Relaxed crystal structures

IrCu (Fd-3m), relaxed in r2SCAN:
{"group": "Fd-3m", "origin": 2, "cell": {"a": 7.485}, "sites": [["Cu", "16c", 0, 0, 0], ["Ir", "16d", 0.5, 0.5, 0.5]]}

RuCu (Fd-3m), relaxed in r2SCAN:
{"group": "Fd-3m", "origin": 2, "cell": {"a": 7.432}, "sites": [["Ru", "16c", 0, 0, 0], ["Cu", "16d", 0.5, 0.5, 0.5]]}

IrCu (P63/mmc), relaxed in r2SCAN:
{"group": "P6_3/mmc", "cell": {"a": 5.289, "c": 8.638}, "sites": [["Ir", "2a", 0, 0, 0], ["Ir", "6h", 0.8307, 0.6614, 0.25], ["Cu", "6g", 0.5, 0, 0], ["Cu", "2c", "1/3", "2/3", 0.25]]}

IrCu (P63/mmc), no spin, relaxed in r2SCAN:
{"group": "P6_3/mmc", "cell": {"a": 5.289, "c": 8.659}, "sites": [["Cu", "2a", 0, 0, 0], ["Cu", "6h", 0.8319, 0.6638, 0.25], ["Ir", "6g", 0.5, 0, 0], ["Ir", "2c", "1/3", "2/3", 0.25]]}
